Relaxed point defects in HfC2N4 (Pbcn)

Each is one defect in a periodic cell, named by the atoms that it adds and removes. Nearby atoms may have rearranged, and its site needn't be the most stable one. Unless it was free, the lattice is the bulk crystal's, which may come from another functional.

One interstitial H atom (C8HHf4N16, net moment 1 μB), relaxed in r2SCAN with the lattice free:
29
Lattice="0.022 -0.0175 -5.9237 -0.0175 -8.031 -5.9492 -9.3027 -0.0617 -5.8901" pbc="T T T"
N -8.195 -7.476 -14.485
C -7.127 -6.939 -14.159
N -6.091 -6.425 -13.856
N -3.388 -6.669 -12.74
H -3.81 -7.563 -12.457
N -5.772 -4.644 -11.482
N -8.183 -0.664 -11.479
C -6.858 -5.183 -11.191
C -7.091 -1.181 -11.2
N -7.895 -5.702 -10.931
N -6.032 -1.671 -10.948
Hf -0.025 -7.086 -10.448
Hf -4.646 -3.123 -10.357
N -1.413 -5.629 -9.853
C -2.45 -5.146 -9.527
N -3.533 -4.637 -9.185
N -5.798 -3.437 -8.534
C -6.881 -2.894 -8.229
N -7.915 -2.38 -7.946
Hf -4.699 -4.962 -7.396
N -1.465 -2.33 -6.868
C -2.12 -6.611 -6.727
C -2.457 -2.916 -6.573
N -1.135 -7.331 -6.363
N -3.503 -3.515 -6.246
N -3.246 -1.653 -3.922
C -2.214 -1.121 -3.651
N -1.145 -0.564 -3.35
Hf -0.051 -0.865 -1.491
